Relaxed structures: Fm-3m Ag(110) on P63/mmc InGaO3(11-20)

6 cells of Ag(110) on 1 of InGaO3(11-20), with [1-10] along [1-100]; the film is strained by −0.4% and −1.8% in the plane and +1.4% along its normal. The learned potential PET-MAD placed the film on the substrate, for up to three pairs of terminations. DFT then relaxed up to 6 Å on each side of the interface, with the rest of the substrate held and the rest of the film rigid, and the same atoms of each slab alone.

The interface (Ag48Ga22In22O66), relaxed in r2SCAN+rVV10:
158
Lattice="5.753 0 0 0 12.0271 0 0 0 43.2" pbc="T T F"
O 4.141 1.071 7.2
O 3.847 4.84 7.152
O 1.613 7.084 7.2
O 1.907 10.853 7.155
O 0.245 3.335 7.258
O 5.511 9.346 7.257
Ga 4.187 2.96 7.433
In 0.028 5.654 7.356
Ga 1.568 8.974 7.432
In 5.726 11.667 7.356
In 2.872 0.064 8.776
O 0.965 1.006 8.796
In 2.881 6.08 8.775
O 4.788 7.021 8.795
O 2.98 2.9 8.901
Ga 1.085 2.981 8.887
O 2.774 8.911 8.901
Ga 4.669 8.995 8.886
O 1.109 4.961 9.061
O 4.646 10.973 9.06
O 0.05 2.939 10.521
O 3.876 4.973 10.517
O 5.703 8.95 10.521
O 1.877 10.986 10.517
In 5.741 0.053 10.567
O 3.823 1.057 10.571
Ga 3.882 3.018 10.582
In 0.012 6.068 10.566
O 1.93 7.071 10.571
Ga 1.872 9.032 10.582
In 2.877 0 12.204
O 0.959 1.052 12.204
Ga 0.959 3.007 12.204
O 2.877 3.007 12.204
O 0.959 4.962 12.204
In 2.877 6.014 12.204
O 4.794 7.065 12.204
O 2.877 9.02 12.204
Ga 4.794 9.02 12.204
O 4.794 10.976 12.204
In 0 0 13.865
O 3.835 1.052 13.865
O 0 3.007 13.865
Ga 3.835 3.007 13.865
O 3.835 4.962 13.865
In 0 6.014 13.865
O 1.918 7.065 13.865
O 0 9.02 13.865
Ga 1.918 9.02 13.865
O 1.918 10.976 13.865
In 2.877 0 15.525
O 0.959 1.052 15.525
Ga 0.959 3.007 15.525
O 2.877 3.007 15.525
O 0.959 4.962 15.525
In 2.877 6.014 15.525
O 4.794 7.065 15.525
O 2.877 9.02 15.525
Ga 4.794 9.02 15.525
O 4.794 10.976 15.525
In 0 0 17.186
O 3.835 1.052 17.186
O 0 3.007 17.186
Ga 3.835 3.007 17.186
O 3.835 4.962 17.186
In 0 6.014 17.186
O 1.918 7.065 17.186
O 0 9.02 17.186
Ga 1.918 9.02 17.186
O 1.918 10.976 17.186
In 2.877 0 18.847
O 0.959 1.052 18.847
Ga 0.959 3.007 18.847
O 2.877 3.007 18.847
O 0.959 4.962 18.847
In 2.877 6.014 18.847
O 4.794 7.065 18.847
O 2.877 9.02 18.847
Ga 4.794 9.02 18.847
O 4.794 10.976 18.847
Ga 1.886 9.026 20.443
O 3.849 1.027 20.543
O 0.034 2.992 20.532
Ga 3.866 2.988 20.452
O 3.849 4.952 20.477
In 5.75 5.992 20.486
O 1.892 7.06 20.503
O 5.729 9.074 20.516
O 1.909 10.999 20.516
In 0.003 12.021 20.536
O 2.874 9.057 22.039
O 2.88 3.054 22.058
O 4.729 7.054 22.081
O 0.985 1.001 22.244
Ga 1.001 3.008 22.198
O 0.937 5.006 22.205
In 2.869 5.962 22.187
Ga 4.751 9.036 22.162
O 4.798 11.015 22.3
In 2.873 11.999 22.271
Ga 4.019 3.083 23.572
Ga 1.775 8.953 23.56
In 5.74 6.223 23.747
O 0.096 2.981 23.814
O 5.678 8.81 23.77
In 5.748 0.069 23.938
O 3.737 1.229 23.895
O 3.822 4.912 23.855
O 2.047 7.137 23.855
O 1.952 10.795 23.914
Ag 2.874 5.944 25.805
Ag 2.898 1.861 25.936
Ag 0.09 2.021 25.943
Ag 5.662 9.943 25.861
Ag 2.855 10.069 25.928
Ag 0.002 5.906 26.313
Ag 1.456 7.999 27.33
Ag 4.277 7.992 27.334
Ag 1.39 11.965 27.322
Ag 4.369 11.972 27.318
Ag 1.501 3.913 27.406
Ag 4.285 3.898 27.395
Ag 0.004 1.946 28.835
Ag 2.882 1.872 28.805
Ag 2.883 5.971 28.778
Ag 0.004 9.944 28.799
Ag 2.878 10.004 28.782
Ag 0.004 5.955 28.973
Ag 1.461 3.929 30.299
Ag 4.301 3.93 30.295
Ag 1.458 7.978 30.282
Ag 4.304 7.979 30.283
Ag 1.434 11.953 30.279
Ag 4.327 11.951 30.278
Ag 0.005 1.94 31.74
Ag 2.881 1.94 31.74
Ag 0.005 5.949 31.74
Ag 2.881 5.949 31.74
Ag 0.005 9.958 31.74
Ag 2.881 9.958 31.74
Ag 1.448 3.944 33.187
Ag 4.324 3.944 33.187
Ag 1.448 7.953 33.187
Ag 4.324 7.953 33.187
Ag 1.448 11.962 33.187
Ag 4.324 11.962 33.187
Ag 0.008 1.94 34.691
Ag 2.885 1.94 34.691
Ag 0.008 5.949 34.691
Ag 2.885 5.949 34.691
Ag 0.008 9.958 34.691
Ag 2.885 9.958 34.691
Ag 1.444 3.944 36.048
Ag 4.321 3.944 36.048
Ag 1.444 7.953 36.048
Ag 4.321 7.953 36.048
Ag 1.444 11.962 36.048
Ag 4.321 11.962 36.048

The strained slab of Fm-3m Ag(110) alone (Ag48), relaxed in r2SCAN+rVV10:
48
Lattice="5.753 0 0 0 12.0271 0 0 0 24" pbc="T T F"
Ag 0.002 1.938 6.957
Ag 2.879 1.938 6.957
Ag 0.002 5.947 6.957
Ag 2.879 5.947 6.957
Ag 0.002 9.956 6.957
Ag 2.879 9.956 6.957
Ag 1.442 3.942 8.317
Ag 4.319 3.942 8.317
Ag 1.442 7.951 8.317
Ag 4.319 7.951 8.317
Ag 1.442 11.96 8.317
Ag 4.319 11.96 8.317
Ag 0.004 1.936 9.823
Ag 2.881 1.936 9.823
Ag 0.004 5.945 9.823
Ag 2.881 5.945 9.823
Ag 0.004 9.954 9.823
Ag 2.881 9.954 9.823
Ag 1.441 3.94 11.269
Ag 4.318 3.94 11.269
Ag 1.441 7.949 11.269
Ag 4.318 7.949 11.269
Ag 1.441 11.959 11.269
Ag 4.318 11.959 11.269
Ag 0.002 1.935 12.734
Ag 2.878 1.935 12.734
Ag 0.002 5.944 12.734
Ag 2.878 5.944 12.734
Ag 0.002 9.953 12.734
Ag 2.878 9.953 12.734
Ag 1.445 3.939 14.182
Ag 4.322 3.939 14.182
Ag 1.445 7.949 14.182
Ag 4.322 7.949 14.182
Ag 1.445 11.958 14.182
Ag 4.322 11.958 14.182
Ag 0.005 1.935 15.685
Ag 2.882 1.935 15.685
Ag 0.005 5.944 15.685
Ag 2.882 5.944 15.685
Ag 0.005 9.953 15.685
Ag 2.882 9.953 15.685
Ag 1.441 3.939 17.043
Ag 4.318 3.939 17.043
Ag 1.441 7.948 17.043
Ag 4.318 7.948 17.043
Ag 1.441 11.957 17.043
Ag 4.318 11.957 17.043
